Relaxed structures: Ti4SiBi2

Films of Ti4SiBi2 with (101) faces were cut to different thicknesses. Each has the bulk's composition, and bare surfaces. Indices refer to the conventional cell of the ordered crystal (I4/mcm). The in-plane lattice was held at the bulk's, and all atoms relaxed.

Ti4SiBi2 (I4/mcm), relaxed in PBEsol:
{"group": "I4/mcm", "cell": {"a": 10.38, "c": 4.895}, "sites": [["Bi", "8h", 0.1391, 0.3609, 0.5], ["Si", "4a", 0, 0, 0.25], ["Ti", "16k", 0.083, 0.1999, 0]]}

The (101) surface of Ti4SiBi2 (I4/mcm), 4.4 Å film, relaxed in r2SCAN:
14
Lattice="7.8235 0.003 0 -0.7793 7.7845 0 0 0 16.692" pbc="T T F"
Bi 5.31 4.794 6.473
Bi 2.267 7.369 6.562
Ti 4.639 2.033 6.995
Si 6.986 1.182 7.295
Ti 1.519 1.859 7.588
Ti -0.409 6.82 7.558
Ti 4.73 7.138 8.2
Ti 7.01 3.482 8.492
Ti 3.177 0.973 9.104
Ti 4.324 3.797 9.134
Si 5.533 1.653 9.397
Ti 0.056 0.8 9.697
Bi 1.649 3.248 10.13
Bi 6.43 5.827 10.219

The (101) surface of Ti4SiBi2 (I4/mcm), 4.4 Å film, relaxed in PBEsol:
14
Lattice="7.7369 -0.0002 0 -0.7739 7.6981 0 0 0 16.692" pbc="T T F"
Bi 5.223 4.753 6.467
Bi 2.24 7.217 6.617
Ti 4.544 1.999 7.042
Si 6.908 1.146 7.272
Ti 1.523 1.867 7.577
Ti -0.416 6.691 7.586
Ti 4.67 7.047 8.226
Ti 6.935 3.45 8.466
Ti 3.119 0.932 9.115
Ti 4.284 3.806 9.106
Si 5.471 1.653 9.42
Ti 0.098 0.8 9.65
Bi 1.628 3.28 10.075
Bi 6.382 5.744 10.225

The (101) surface of Ti4SiBi2 (I4/mcm), 6.6 Å film, relaxed in r2SCAN:
21
Lattice="7.8235 0.003 0 -0.7793 7.7845 0 0 0 18.9054" pbc="T T F"
Bi 4.963 4.841 6.6
Ti 1.186 1.541 6.858
Si 6.63 0.932 7.197
Ti 4.349 2.123 7.445
Ti 7.15 6.561 7.379
Bi 2.139 7.298 7.489
Ti 6.979 3.349 8.006
Bi 1.952 3.443 8.761
Ti 4.686 7.04 8.772
Ti 0.364 0.836 9.31
Si 5.785 1.679 9.453
Ti 4.708 3.986 9.596
Ti 3.405 1.119 10.133
Bi 7.144 5.827 10.144
Ti 7.326 3.035 10.899
Bi 3.137 6.395 11.416
Ti 6.37 0.295 11.46
Ti 2.682 3.523 11.527
Si 4.956 2.445 11.708
Ti 5.328 4.875 12.047
Bi 1.189 1.175 12.305

The (101) surface of Ti4SiBi2 (I4/mcm), 6.6 Å film, relaxed in PBEsol:
21
Lattice="7.7369 -0.0002 0 -0.7739 7.6981 0 0 0 18.9054" pbc="T T F"
Bi 4.86 4.799 6.636
Ti 1.209 1.506 6.87
Si 6.565 0.902 7.195
Ti 7.086 6.457 7.395
Ti 4.288 2.087 7.454
Bi 2.132 7.167 7.55
Ti 6.903 3.326 8.02
Bi 1.929 3.446 8.746
Ti 4.666 6.93 8.807
Ti 0.381 0.828 9.307
Si 5.721 1.659 9.453
Ti 4.654 3.961 9.599
Ti 3.334 1.137 10.099
Bi 7.104 5.763 10.16
Ti 7.261 3.002 10.886
Bi 3.05 6.337 11.355
Ti 6.29 0.276 11.451
Ti 2.622 3.497 11.51
Si 4.883 2.423 11.71
Ti 5.246 4.852 12.035
Bi 1.194 1.117 12.27

The (101) surface of Ti4SiBi2 (I4/mcm), 8.9 Å film, relaxed in r2SCAN:
28
Lattice="7.8235 0.003 0 -0.7793 7.7845 0 0 0 21.1187" pbc="T T F"
Bi 4.897 4.81 6.648
Ti 1.189 1.717 6.82
Si 6.671 1.027 7.177
Ti 7.089 6.586 7.311
Bi 2.039 7.362 7.399
Ti 4.326 2.114 7.49
Ti 7.03 3.436 8.062
Ti 4.615 7.113 8.605
Bi 1.925 3.429 8.919
Ti 0.409 0.785 9.278
Si 5.877 1.721 9.475
Ti 4.701 4.004 9.617
Ti 3.482 1.185 10.111
Bi 6.979 5.825 10.056
Ti 7.473 3.066 11.008
Bi 3.196 6.21 11.063
Ti 6.254 0.247 11.502
Si 5.077 2.53 11.644
Ti 2.722 3.462 11.841
Bi 1.206 0.819 12.199
Ti 5.56 4.922 12.514
Ti 3.924 0.814 13.057
Ti 6.628 2.137 13.629
Bi 0.313 4.67 13.72
Ti 3.086 5.449 13.807
Si 4.284 3.223 13.942
Ti 1.942 2.531 14.299
Bi 5.278 7.225 14.471

The (101) surface of Ti4SiBi2 (I4/mcm), 8.9 Å film, relaxed in PBEsol:
28
Lattice="7.7369 -0.0002 0 -0.7739 7.6981 0 0 0 21.1187" pbc="T T F"
Bi 4.794 4.758 6.688
Ti 1.212 1.689 6.837
Si 6.606 0.994 7.177
Ti 7.025 6.482 7.325
Ti 4.264 2.074 7.511
Bi 2.027 7.23 7.469
Ti 6.955 3.4 8.062
Ti 4.595 7.006 8.645
Bi 1.908 3.422 8.927
Ti 0.426 0.779 9.278
Si 5.815 1.697 9.478
Ti 4.645 3.972 9.625
Ti 3.423 1.169 10.11
Bi 6.944 5.75 10.072
Ti 7.408 3.03 11.008
Bi 3.114 6.147 11.047
Ti 6.187 0.226 11.494
Si 5.017 2.502 11.641
Ti 2.669 3.42 11.841
Bi 1.186 0.777 12.192
Ti 5.463 4.891 12.473
Ti 3.876 0.799 13.056
Ti 6.568 2.125 13.608
Bi 0.294 4.667 13.65
Ti 3.033 5.414 13.794
Si 4.225 3.204 13.942
Ti 1.883 2.51 14.282
Bi 5.264 7.139 14.43

The (101) surface of Ti4SiBi2 (I4/mcm), 11.1 Å film, relaxed in r2SCAN:
35
Lattice="7.8235 0.003 0 -0.7793 7.7845 0 0 0 23.3321" pbc="T T F"
Bi 4.881 4.787 6.654
Ti 1.189 1.707 6.829
Si 6.655 1.028 7.175
Ti 7.061 6.583 7.265
Bi 2.025 7.333 7.383
Ti 4.297 2.1 7.506
Ti 7.027 3.434 8.079
Ti 4.599 7.103 8.593
Bi 1.936 3.435 8.912
Ti 0.412 0.79 9.264
Si 5.857 1.69 9.469
Ti 4.698 3.994 9.655
Bi 6.969 5.836 9.992
Ti 3.463 1.138 10.111
Ti 7.424 3.096 10.947
Bi 3.174 6.264 11.132
Ti 6.335 0.23 11.502
Si 5.044 2.433 11.666
Ti 2.724 3.497 11.83
Bi 1.22 0.952 12.2
Ti 5.466 4.866 12.385
Ti 3.914 0.73 13.221
Bi 0.414 4.685 13.341
Ti 6.632 2.244 13.678
Si 4.224 3.167 13.863
Ti 3.093 5.444 14.068
Bi 5.573 7.224 14.42
Ti 1.912 2.453 14.739
Ti 5.842 4.506 15.253
Ti 4.788 1.656 15.826
Bi 1.62 7.7 15.949
Ti 1.148 4.851 16.067
Si 3.486 3.895 16.157
Ti 3.928 6.309 16.503
Bi 7.403 2.506 16.678

The (101) surface of Ti4SiBi2 (I4/mcm), 11.1 Å film, relaxed in PBEsol:
35
Lattice="7.7369 -0.0002 0 -0.7739 7.6981 0 0 0 23.3321" pbc="T T F"
Bi 4.79 4.732 6.7
Ti 1.214 1.668 6.86
Si 6.592 0.991 7.182
Ti 7.003 6.482 7.292
Ti 4.245 2.055 7.532
Bi 2.022 7.197 7.461
Ti 6.956 3.391 8.089
Ti 4.578 6.994 8.639
Bi 1.926 3.428 8.925
Ti 0.428 0.784 9.272
Si 5.797 1.664 9.481
Ti 4.651 3.96 9.662
Bi 6.937 5.761 10.019
Ti 3.408 1.123 10.107
Ti 7.364 3.058 10.949
Bi 3.105 6.192 11.129
Ti 6.266 0.203 11.501
Si 4.988 2.404 11.666
Ti 2.67 3.455 11.831
Bi 1.209 0.91 12.203
Ti 5.402 4.833 12.383
Ti 3.871 0.704 13.226
Bi 0.396 4.679 13.313
Ti 6.57 2.225 13.67
Si 4.171 3.135 13.851
Ti 3.058 5.403 14.06
Bi 5.539 7.158 14.407
Ti 1.859 2.455 14.693
Ti 5.773 4.461 15.243
Ti 4.715 1.63 15.8
Bi 1.542 7.631 15.872
Ti 1.107 4.817 16.041
Si 3.422 3.859 16.15
Ti 3.859 6.274 16.472
Bi 7.324 2.44 16.632
